Relaxed surfaces of Nb3Be3B (Cmcm)

Miller indices refer to the conventional cell with roughly a = 3.2 Å, b = 8.9 Å, c = 11.6 Å. A slab's termination, or an adsorbate's site, needn't be the most stable one. Unless it was free, the lattice is the bulk crystal's, which may come from another functional.

A (114) slab (10 B, 30 Be and 30 Nb atoms), relaxed in r2SCAN:
70
Lattice="4.7529 0 0 -0.0697 16.8185 0 0 0 24.3852" pbc="T T F"
Nb 1.16 14.816 7.491
B 1.21 0.261 7.595
Be 4.679 5.907 7.67
Nb 2.364 2.295 7.794
Be 3.615 14.017 7.951
Nb 3.471 16.456 8.039
Be 0.097 3.836 8.136
Nb 1.317 7.92 8.115
Be 1.182 10.534 8.067
Be 2.37 12.32 8.135
Be 0.071 1.706 8.348
Nb 2.332 5.225 8.372
B 3.721 7.295 8.647
Nb 3.51 9.708 8.628
Nb -0.015 12.316 9.454
B 4.639 14.787 9.463
Be 3.513 3.554 9.755
Nb 1.218 -0.002 9.874
Be 2.42 11.577 10.05
Nb 2.268 14.115 10.047
Be 3.564 1.453 10.105
Nb 0.063 5.651 10.141
Be 4.676 8.132 10.14
Be 1.192 9.847 10.105
Nb 1.199 2.927 10.394
Be 3.591 16.166 10.485
B 2.457 4.964 10.739
Nb 2.348 7.403 10.655
B 3.47 12.421 11.538
Nb 3.585 9.992 11.57
Be 2.33 1.258 11.87
Nb 0.001 14.447 11.871
Nb 1.108 11.748 12.15
Nb 3.645 3.321 12.236
Be 3.489 5.801 12.226
Be 0 7.535 12.193
Be 1.264 9.269 12.16
Be 2.342 15.944 12.193
Nb -0.001 0.622 12.514
Be 2.423 13.812 12.515
B 1.283 2.648 12.847
Nb 1.168 5.078 12.815
B 2.296 10.106 13.646
Nb 2.405 7.666 13.73
Be 1.092 15.722 13.901
Nb 3.554 12.143 13.991
Be 0.077 6.937 14.245
Nb 4.69 9.418 14.244
Nb 2.485 0.955 14.338
Be 2.333 3.493 14.335
Be 3.561 5.223 14.28
Be 1.188 13.616 14.28
Nb 3.535 15.071 14.512
Be 1.24 11.516 14.63
B 0.114 0.283 14.922
Nb 0.015 2.754 14.931
B 1.032 7.775 15.738
Nb 1.243 5.362 15.757
Nb 2.421 9.845 16.013
Be 4.682 13.364 16.037
Be 4.655 11.234 16.249
Be 2.383 2.75 16.25
Be 3.571 4.536 16.318
Nb 3.436 7.15 16.27
Nb 1.212 15.432 16.346
Be 1.138 1.053 16.434
Nb 2.389 12.775 16.591
Be 0.074 9.163 16.715
B 3.543 14.809 16.79
Nb 3.593 0.254 16.894

A (130) slab (10 B, 30 Be and 30 Nb atoms), relaxed in r2SCAN:
70
Lattice="6.6969 0 0 0 11.2572 0 0 0 24.8036" pbc="T T F"
Be 3.541 1.177 7.422
Be 3.541 4.452 7.422
Nb 5.995 1.26 7.724
Nb 5.995 4.369 7.724
B 5.882 8.443 7.957
Be 1.853 0.012 8.075
Nb 1.649 2.814 8.057
Be 1.853 5.617 8.075
Nb 1.815 8.443 8.084
B 4.264 2.814 8.229
Nb 4.226 6.851 8.273
Nb 4.226 10.035 8.273
Be 0.033 6.77 8.468
Be 0.033 10.116 8.468
Be 0.948 1.12 9.653
Be 0.948 4.509 9.653
Nb 3.436 1.229 9.879
Nb 3.436 4.4 9.879
B 3.469 8.443 9.919
Nb 5.901 2.814 10.135
Be 5.905 5.63 10.153
Be 5.905 11.256 10.153
Nb 5.974 8.443 10.27
Nb 1.726 6.85 10.45
Nb 1.726 10.036 10.45
B 1.672 2.814 10.458
Be 4.2 6.762 10.752
Be 4.2 10.124 10.752
Be 5.138 1.144 11.834
Be 5.138 4.485 11.834
Nb 0.927 1.198 12.119
Nb 0.927 4.43 12.119
B 0.98 8.443 12.133
Be 3.423 0 12.402
Nb 3.372 2.814 12.371
Be 3.423 5.629 12.402
Nb 3.473 8.443 12.433
B 5.865 2.814 12.67
Nb 5.919 6.827 12.685
Nb 5.919 10.059 12.685
Be 1.707 6.773 12.969
Be 1.707 10.113 12.969
Be 2.646 1.134 14.052
Be 2.646 4.495 14.052
B 5.173 8.443 14.345
Nb 5.119 1.221 14.354
Nb 5.119 4.407 14.354
Nb 0.871 2.814 14.533
Be 0.94 0.002 14.65
Be 0.94 5.627 14.65
Nb 0.945 8.443 14.669
B 3.376 2.814 14.885
Nb 3.409 6.857 14.925
Nb 3.409 10.029 14.925
Be 5.897 6.749 15.151
Be 5.897 10.137 15.151
Be 0.115 1.142 16.335
Be 0.115 4.487 16.335
Nb 2.619 1.223 16.531
Nb 2.619 4.406 16.531
B 2.581 8.443 16.574
Nb 5.03 2.814 16.719
Be 4.992 5.64 16.729
Nb 5.196 8.443 16.747
Be 4.992 11.245 16.729
B 0.963 2.814 16.847
Nb 0.85 6.888 17.079
Nb 0.85 9.997 17.079
Be 3.304 6.805 17.381
Be 3.304 10.081 17.381

A (133) slab (12 B, 36 Be and 36 Nb atoms), relaxed in r2SCAN with the first 30 atoms held:
84
Lattice="6.6969 0 0 0.7814 13.0753 0 0 0 25.7974" pbc="T T F"
Nb 4.247 6.116 10.772
Be 1.711 2.59 11.208
Nb 6.654 12.14 11.643
Nb 6.704 7.368 11.804
B 2.448 11.992 11.893
Be 0.937 0.773 12.038
Nb 4.211 3.481 12.083
Be 2.486 7.287 12.078
Nb 3.416 0.572 12.241
Be 4.204 8.564 12.162
Be 5.923 9.841 12.245
Be 6.69 3.28 12.286
B 5.96 5.137 12.43
Nb 1.705 9.761 12.52
Nb 1.755 4.989 12.681
Be 5.915 1.463 13.116
Nb 4.161 11.012 13.552
Nb 4.211 6.24 13.713
B 6.652 10.864 13.802
Be 5.923 12.721 13.947
Nb 1.718 2.353 13.992
Be 6.69 6.159 13.987
Be 1.711 7.436 14.071
Nb 1.705 12.519 14.15
Be 4.197 2.152 14.195
Be 3.43 8.714 14.154
B 3.468 4.009 14.339
Nb 5.909 8.633 14.429
Nb 5.959 3.861 14.59
Be 3.423 0.335 15.025
Be 0.326 4.889 7.697
Nb 4.322 1.226 7.928
Nb 4.908 9.581 8.106
Be 5.962 3.077 8.185
B 6.66 1.267 8.284
Be 0.839 9.609 8.297
Be 5.028 5.523 8.423
Nb 2.515 5.862 8.365
Be 4.286 12.093 8.442
Nb 1.696 2.852 8.451
Be 2.623 10.817 8.517
B 4.378 7.382 8.714
Nb 6.71 12.071 8.698
Nb 6.758 7.209 8.945
Be 4.228 3.723 9.345
Nb 1.666 0.212 9.688
Nb 2.533 8.451 9.795
B 4.189 0.048 9.996
Be 3.423 1.903 10.108
Nb 6.717 4.594 10.152
Be 5.018 8.421 10.218
Be 6.686 9.714 10.245
Be 1.707 10.964 10.342
Nb 5.871 1.726 10.386
Be 2.498 4.395 10.36
B 1.752 6.259 10.529
Nb 4.232 10.874 10.583
Nb 1.663 9.903 15.432
Nb 1.686 5.13 15.657
B 4.151 9.757 15.69
Nb 5.964 1.201 15.841
Be 4.215 5.035 15.894
Be 3.41 11.602 15.877
Be 5.936 6.288 15.991
Be 0.908 7.597 16.017
Be 1.714 1.015 16.105
Nb 5.879 11.407 16.068
B 0.952 2.876 16.24
Nb 3.474 2.685 16.542
Nb 3.377 7.574 16.451
Be 1.683 12.293 16.87
Nb 5.858 8.799 17.233
Nb 5.907 3.933 17.541
B 1.541 8.665 17.529
Nb 3.409 0.111 17.74
Be 3.304 5.182 17.724
Be 1.644 3.898 17.798
Be 0.932 10.529 17.795
Be 5.083 6.405 17.936
Nb 3.452 10.096 17.852
B 5.205 1.611 17.978
Be 6.668 12.862 18.013
Nb 1.028 6.441 18.118
Nb 0.829 1.672 18.289

A (134) slab (12 B, 36 Be and 36 Nb atoms), relaxed in r2SCAN:
84
Lattice="6.6969 0 0 3.2742 14.3307 0 0 0 24.9988" pbc="T T F"
Nb 4.202 2.734 7.525
Be 6.7 2.282 7.596
Nb 6.615 6.294 7.78
Be 2.557 6.273 7.95
B 6.084 4.025 8.085
Nb 6.806 10.996 8.192
Nb 1.781 3.82 8.346
Be 4.33 7.462 8.32
Be 6.155 0.373 8.359
Be 5.985 8.743 8.411
B 9.12 10.966 8.555
Nb 8.407 8.653 8.658
Be 8.444 12.788 8.714
Nb 4.167 12.493 8.94
Nb 1.744 1.1 9.123
Be 4.245 0.823 9.236
Nb 4.249 4.931 9.283
B 3.505 2.63 9.709
Be 6.722 4.863 9.718
Nb 4.147 9.751 9.805
Be 1.689 6.144 9.893
Nb 5.979 2.485 9.973
Be 6.745 13.252 9.968
Be 3.402 7.366 10.142
B 6.676 9.547 10.082
Nb 5.935 7.245 10.375
Be 5.908 11.368 10.442
Nb 8.35 11.154 10.706
Nb 9.229 14.002 10.845
Be 5.011 13.79 11.018
Nb 1.736 3.589 11.115
B 0.986 1.292 11.422
Be 4.208 3.485 11.379
Nb 8.353 8.356 11.59
Be 4.205 11.896 11.613
Nb 3.491 1.113 11.659
Be 5.91 4.729 11.654
B 4.151 8.177 11.8
Be 7.629 5.991 11.886
Nb 3.412 5.876 12.135
Be 3.419 9.976 12.194
Nb 5.888 9.759 12.374
Nb 6.724 12.654 12.625
Be 9.193 12.437 12.805
Nb 5.927 2.206 12.864
Be 1.709 2.091 13.113
B 8.462 14.236 13.199
Be 3.428 3.353 13.345
Nb 5.847 6.969 13.339
Be 8.408 10.516 13.385
Nb 4.259 14.057 13.409
Be 5.13 4.597 13.62
B 1.656 6.79 13.577
Nb 7.602 4.493 13.884
Be 7.602 8.623 13.981
Nb 3.384 8.411 14.154
Nb 4.262 11.259 14.293
Nb 3.403 0.837 14.624
Be 6.704 11.044 14.557
Be 5.936 0.716 14.857
B 5.937 12.866 14.917
Nb 3.359 5.597 15.026
Be 5.867 9.161 15.031
Be 0.952 1.938 15.105
Nb 8.466 12.662 15.193
Be 2.616 3.219 15.281
B 5.833 5.452 15.29
Nb 5.089 3.151 15.716
Be 5.093 7.259 15.763
Nb 7.594 6.982 15.876
Nb 8.445 9.92 16.059
Be 4.169 9.625 16.284
Nb 4.205 13.759 16.341
B 3.492 11.447 16.444
Be 3.183 7.709 16.64
Be 6.627 13.67 16.588
Be 5.008 0.62 16.679
Nb 7.557 4.262 16.653
Nb 5.806 11.417 16.807
B 3.254 4.057 16.914
Be 6.781 1.809 17.049
Nb 2.723 1.788 17.219
Be 2.638 5.8 17.403
Nb 5.136 5.348 17.474

A (113) slab (10 B, 30 Be and 30 Nb atoms), relaxed in r2SCAN with the first 24 atoms held:
70
Lattice="4.7529 0 0 -1.2405 14.6476 0 0 0 26.5059" pbc="T T F"
Nb 2.351 5.833 11.075
B 3.645 7.894 11.104
Nb -0.009 13.005 11.258
Nb 3.521 0.179 11.574
Be 0.08 2.289 11.652
Be 2.421 12.368 11.914
Be 1.171 10.65 12.192
Be -0.08 8.933 12.47
Be 3.502 4.364 12.731
Nb 0.061 6.474 12.809
Nb 2.351 8.296 13.125
Nb 1.231 0.82 13.308
B 3.449 13.407 13.279
Be 3.582 2.327 13.392
Nb 1.18 3.835 13.476
B 2.474 5.895 13.505
Nb 3.573 11.006 13.659
Nb 1.11 12.828 13.975
Be 3.662 0.291 14.053
Be 1.251 10.369 14.314
Be 0 8.652 14.592
Be 3.502 6.934 14.871
Be 2.332 2.365 15.132
Nb 3.643 4.475 15.21
Be 2.24 12.974 7.643
Be -1.126 14.615 7.57
Be 1.091 8.4 7.945
Nb 2.494 10.443 8.086
Nb -0.106 12.284 8.361
Nb 3.518 4.82 8.559
B 2.383 2.759 8.668
Be 1.278 6.403 8.704
Nb 3.495 7.831 8.73
B 0.131 9.918 8.717
Nb 2.391 0.394 8.838
Nb -0.035 2.182 9.172
Be 1.235 4.309 9.193
Be -1.155 14.369 9.559
Be 2.35 12.67 9.794
Be 1.098 10.958 10.075
Be -0.087 6.352 10.321
Nb 1.239 8.489 10.423
Nb 3.52 10.302 10.705
B 1.133 0.77 10.882
Nb 2.395 2.825 10.949
Be -0.025 4.317 10.96
Nb 1.183 6.289 15.549
B 2.285 11.405 15.687
Nb 3.539 13.476 15.746
Be 2.431 0.341 15.825
Nb 0.016 1.827 15.838
B 1.301 3.889 15.915
Nb 2.389 8.996 16.072
Nb -0.081 10.81 16.362
Be 1.231 12.946 16.474
Be 0.051 8.342 16.679
Be 3.546 6.646 16.949
Be 2.363 4.946 17.349
Be 1.176 0.346 17.594
Nb 2.455 2.458 17.597
Nb 0.038 4.224 17.892
B 1.032 9.373 18.047
B 0.034 1.878 18.134
Nb 2.406 11.454 18.067
Be -0.129 12.891 18.097
Nb 2.403 14.496 18.229
Nb 1.164 7.014 18.402
Nb 3.445 8.789 18.676
Be 0.045 10.881 18.826
Be 3.487 6.206 18.993

A (132) slab (10 B, 30 Be and 30 Nb atoms), relaxed in r2SCAN with the first 28 atoms held:
70
Lattice="6.6969 0 0 -1.7113 12.099 0 0 0 24.535" pbc="T T F"
Nb 5.922 3.005 10.341
B 0.975 4.694 10.423
Be 1.704 2.838 10.574
Nb -0.825 10.673 10.604
Be 2.648 0.324 10.724
Nb 3.466 4.588 10.694
B 1.666 10.566 10.875
Nb 5.127 0.157 10.957
Nb -0.775 5.986 11.516
Be 5.141 8.498 11.561
Be 0.93 1.174 11.68
Be 3.423 7.224 11.68
Be 1.704 5.95 11.799
Nb 0.923 8.462 11.845
Nb 3.429 2.192 12.404
B 5.179 3.882 12.486
Be 5.908 2.025 12.636
Nb 3.379 9.86 12.666
Nb 0.973 3.775 12.757
Be -1.556 11.61 12.787
B -0.826 9.754 12.937
Nb 0.923 11.443 13.019
Nb 3.429 5.174 13.578
Be 2.648 7.686 13.624
Be 5.134 0.362 13.743
Be 0.93 6.411 13.743
Be 5.908 5.137 13.862
Nb 5.127 7.649 13.908
Nb 4.159 7.633 7.539
Be 3.503 10.142 7.505
Be 0.075 7.655 7.743
Be 1.825 8.913 7.713
Nb -0.755 10.086 7.777
Be 6.273 2.914 7.881
Nb 1.752 3.96 8.351
Be 4.263 3.643 8.46
B 3.601 5.522 8.464
Be 5.186 1.163 8.637
Nb 1.631 11.429 8.614
Nb -0.714 5.4 8.717
B 4.215 11.392 8.84
Nb 0.946 0.98 8.912
Nb 1.763 6.747 9.37
Be 0.927 9.276 9.529
Be -0.8 8.079 9.619
Be 3.439 2.008 9.664
Be 4.239 6.791 9.788
Nb 3.436 9.288 9.787
Nb 0.978 1.344 14.399
B 2.654 3.065 14.538
Be 3.422 1.202 14.696
Nb 0.873 9.055 14.659
Be 2.622 10.81 14.843
Nb 5.179 2.92 14.854
B 3.375 8.947 14.971
Nb 5.091 10.641 15.078
Nb 0.898 4.252 15.673
Be 4.978 5.693 15.686
Be 0.893 11.646 15.73
Be 0.138 6.86 15.774
Be 3.342 4.33 15.9
Nb 2.634 6.904 15.969
Nb 5.121 0.575 16.436
B 0.202 2.077 16.452
Nb 5.017 8.251 16.65
Nb 2.541 2.191 16.749
Be 0.896 0.292 16.768
B 0.89 8.33 16.871
Be 0.097 10.079 16.93
Nb 2.678 9.713 17.033

A (100) slab (14 B, 42 Be and 42 Nb atoms), relaxed in r2SCAN:
98
Lattice="8.9011 0 0 0 11.2572 0 0 0 24.7881" pbc="T T F"
Be 5.135 1.146 7.298
Be 5.135 4.483 7.298
Be 3.766 6.774 7.298
Be 3.766 10.112 7.298
Nb 2.441 1.274 7.483
Nb 8.794 2.814 7.514
Nb 2.441 4.355 7.483
Nb 6.46 6.903 7.483
Nb 0.107 8.443 7.514
Nb 6.46 9.983 7.483
Be 0 0 7.557
B 6.177 2.814 7.627
Be 0 5.629 7.557
B 2.724 8.443 7.627
Be 4.451 0 9.002
Nb 6.992 1.189 9.018
Nb 4.294 2.814 9.026
Nb 6.992 4.44 9.018
Be 4.451 5.629 9.002
Nb 1.909 6.817 9.018
Nb 4.607 8.443 9.026
Nb 1.909 10.068 9.018
Be 0.693 1.146 9.112
B 1.753 2.814 9.08
Be 0.693 4.482 9.112
Be 8.208 6.775 9.112
B 7.148 8.443 9.08
Be 8.208 10.111 9.112
Be 0 0 10.744
Be 5.147 1.146 10.703
Nb 2.564 1.201 10.746
B 6.258 2.814 10.737
Nb 8.81 2.814 10.744
Nb 2.564 4.428 10.746
Be 5.147 4.483 10.703
Be 0 5.629 10.744
Be 3.754 6.774 10.703
Nb 6.337 6.83 10.746
Nb 0.092 8.443 10.744
B 2.643 8.443 10.737
Be 3.754 10.111 10.703
Nb 6.337 10.056 10.746
Be 4.451 0 12.394
Be 0.696 1.138 12.394
Nb 7.004 1.209 12.394
B 1.792 2.814 12.394
Nb 4.379 2.814 12.394
Nb 7.004 4.419 12.394
Be 0.696 4.49 12.394
Be 4.451 5.629 12.394
Nb 1.897 6.838 12.394
Be 8.205 6.767 12.394
Nb 4.522 8.443 12.394
B 7.109 8.443 12.394
Nb 1.897 10.048 12.394
Be 8.205 10.119 12.394
Be 0 0 14.044
Nb 2.564 1.201 14.043
Nb 8.81 2.814 14.044
Nb 2.564 4.428 14.043
Be 0 5.629 14.044
Nb 6.337 6.83 14.043
Nb 0.092 8.443 14.044
Nb 6.337 10.056 14.043
Be 5.147 1.146 14.086
B 6.258 2.814 14.051
Be 5.147 4.483 14.086
Be 3.754 6.774 14.086
B 2.643 8.443 14.051
Be 3.754 10.111 14.086
Be 0.693 1.146 15.676
B 1.753 2.814 15.708
Be 0.693 4.482 15.676
Be 8.208 6.775 15.676
B 7.148 8.443 15.708
Be 8.208 10.111 15.676
Be 4.451 0 15.786
Nb 6.992 1.189 15.77
Nb 4.294 2.814 15.762
Nb 6.992 4.44 15.77
Be 4.451 5.629 15.786
Nb 1.909 6.817 15.77
Nb 4.607 8.443 15.762
Nb 1.909 10.068 15.77
Be 0 0 17.232
B 6.177 2.814 17.161
Be 0 5.629 17.232
B 2.724 8.443 17.161
Nb 2.441 1.274 17.305
Nb 8.794 2.814 17.274
Nb 2.441 4.355 17.305
Nb 6.46 6.903 17.305
Nb 0.107 8.443 17.274
Nb 6.46 9.983 17.305
Be 5.135 1.146 17.49
Be 5.135 4.483 17.49
Be 3.766 6.774 17.49
Be 3.766 10.112 17.49

A (012) slab (10 B, 30 Be and 30 Nb atoms), relaxed in r2SCAN:
70
Lattice="3.336 0 0 0 21.0629 0 0 0 26.3619" pbc="T T F"
Be 0 3.77 7.428
B 0 11.253 7.795
Be 1.668 19.124 7.843
Nb 0 15.179 8.132
Nb 1.668 2.167 8.441
Nb 1.668 9.781 8.411
Nb 1.668 5.302 8.483
Be 0 7.524 8.522
Nb 1.668 12.805 8.492
Be 0 18.09 8.653
Nb 0 20.814 8.863
Be 1.668 16.846 8.958
B 0 3.755 9.404
Be 0 11.293 9.643
Be 1.668 7.511 9.783
B 1.668 15.014 9.813
Be 0 1.943 10.23
Nb 1.668 19.054 10.435
Nb 0 5.927 10.742
Be 1.668 0.767 10.82
Nb 0 9.027 10.813
Be 1.668 11.303 10.846
Nb 0 13.545 10.783
Nb 0 16.599 10.826
Nb 1.668 3.543 11.133
Be 0 20.635 11.418
B 1.668 7.544 11.775
Be 1.668 15.055 11.846
Be 0 11.277 12.127
B 0 18.783 12.21
Be 1.668 5.721 12.579
Nb 0 1.707 12.844
Nb 1.668 9.719 13.142
Be 0 4.515 13.181
Nb 1.668 12.802 13.21
Be 0 15.046 13.181
Nb 1.668 17.291 13.152
Nb 1.668 20.374 13.22
Nb 0 7.323 13.518
Be 1.668 3.309 13.783
B 0 11.31 14.151
Be 0 18.816 14.235
Be 1.668 15.037 14.516
B 1.668 1.486 14.587
Be 0 9.457 14.944
Nb 1.668 5.487 15.229
Nb 0 0.002 15.549
Be 1.668 8.263 15.542
Nb 0 13.494 15.536
Be 1.668 18.79 15.516
Nb 0 3.103 15.62
Nb 0 16.548 15.579
Nb 1.668 11.038 15.927
Be 0 7.087 16.132
B 1.668 15.079 16.549
Be 1.668 1.519 16.579
Be 0 18.8 16.719
B 0 5.275 16.958
Be 1.668 13.247 17.404
Nb 0 9.279 17.499
Be 0 12.003 17.709
Be 0 1.506 17.839
Nb 1.668 3.728 17.879
Nb 1.668 6.863 17.921
Nb 1.668 17.287 17.87
Nb 1.668 20.312 17.951
Nb 0 14.914 18.23
Be 1.668 10.969 18.519
B 0 18.84 18.567
Be 0 5.26 18.934

A (131) slab (10 B, 30 Be and 30 Nb atoms), relaxed in r2SCAN with the first 27 atoms held:
70
Lattice="6.6969 0 0 2.4928 11.4735 0 0 0 25.3504" pbc="T T F"
Nb 6.704 9.369 10.713
Be 4.204 10.617 10.653
Be 3.43 3.657 10.953
Be 2.486 9.384 10.999
Nb 1.668 1.914 11.149
Nb 5.909 3.534 11.212
B 4.159 1.858 11.435
Be 1.711 4.666 11.741
B 5.96 7.474 12.046
Nb 4.211 5.797 12.269
Nb 1.755 7.418 12.332
Be 6.69 5.675 12.528
Be 3.43 11.42 12.482
Be 8.408 10.188 12.828
Nb 5.909 11.436 12.768
Nb 4.211 8.941 12.889
Be 0.937 3.228 13.128
Be 6.69 8.956 13.174
Nb 5.872 1.485 13.324
Nb 3.416 3.106 13.387
B 1.666 1.429 13.61
Be 5.915 4.237 13.916
B 3.468 7.045 14.222
Nb 1.718 5.369 14.445
Nb 5.959 6.989 14.507
Be 4.197 5.246 14.703
Be 7.634 10.992 14.657
Be 7.034 5.707 7.671
B 4.248 8.282 7.931
Nb 2.524 6.762 7.979
Nb 6.81 8.286 8.058
Be 6.026 0.817 8.196
Be 5.07 6.551 8.158
Nb 1.783 0.886 8.457
Nb 2.527 9.775 8.561
Be 6.854 11.017 8.601
Be 5.972 4.115 8.756
Be 5.024 9.846 8.784
Nb 4.12 2.296 9.063
Nb 1.722 3.962 9.052
B 6.71 2.306 9.274
Be 4.24 5.127 9.618
B 1.754 7.915 9.869
Nb 6.713 6.221 10.089
Nb 4.264 7.85 10.225
Be 3.434 0.352 10.335
Be 2.504 6.095 10.349
Nb 5.924 0.412 10.597
Be 5.928 9.764 15.04
Nb 3.407 11.012 14.974
Nb 8.403 8.488 15.072
Be 5.116 2.806 15.304
Be 4.196 8.548 15.327
Nb 3.364 1.061 15.439
Nb 0.896 2.682 15.57
B 5.861 0.997 15.772
Be 3.385 3.784 16.033
B 7.621 6.587 16.416
Nb 5.873 4.957 16.536
Nb 3.521 6.588 16.598
Be 1.664 4.74 16.887
Be 5.11 10.563 16.918
Be 3.286 9.355 17.08
Nb 7.598 10.622 17.107
Nb 5.859 8.049 17.191
Nb 0.81 0.608 17.543
Be 2.586 2.434 17.487
Be 8.317 8.077 17.478
B 3.396 0.706 17.75
Nb 5.161 2.13 17.66

A (001) slab (2 B, 6 Be and 6 Nb atoms), relaxed in r2SCAN with the first 7 atoms held:
14
Lattice="3.336 0 0 1.668 4.4506 0 0 0 24.8951" pbc="T T F"
B 1.668 1.808 10.204
Nb 1.668 4.385 10.204
Nb 3.336 2.565 11.806
Be 1.668 0.71 11.877
Be 0 0 13.019
Nb 1.668 1.886 14.231
Be 3.336 3.74 14.161
Be 1.668 4.355 7.67
Be 1.668 0.759 8.523
Nb 3.336 2.583 8.651
B 3.336 2.599 15.812
Nb 3.336 0.069 15.854
Nb 1.668 1.848 17.348
Be 3.336 3.67 17.478
